Relaxed crystal structures

Al2GeO5 (Cmcm), relaxed in HSE06:
{"group": "Cmcm", "cell": {"a": 3.576, "b": 9.328, "c": 9.418}, "sites": [["Al", "8f", 0, 0.1371, 0.0614], ["Ge", "4c", 0, 0.8165, 0.25], ["O", "4c", 0, 0.2469, 0.25], ["O", "8f", 0, 0.0497, 0.6145], ["O", "8f", 0, 0.3114, 0.5787]]}

PbIn2O5 (Cmcm), relaxed in HSE06:
{"group": "Cmcm", "cell": {"a": 4.068, "b": 10.836, "c": 10.732}, "sites": [["In", "8f", 0, 0.1388, 0.0645], ["Pb", "4c", 0, 0.8174, 0.25], ["O", "4c", 0, 0.239, 0.25], ["O", "8f", 0, 0.0481, 0.6123], ["O", "8f", 0, 0.2996, 0.5787]]}
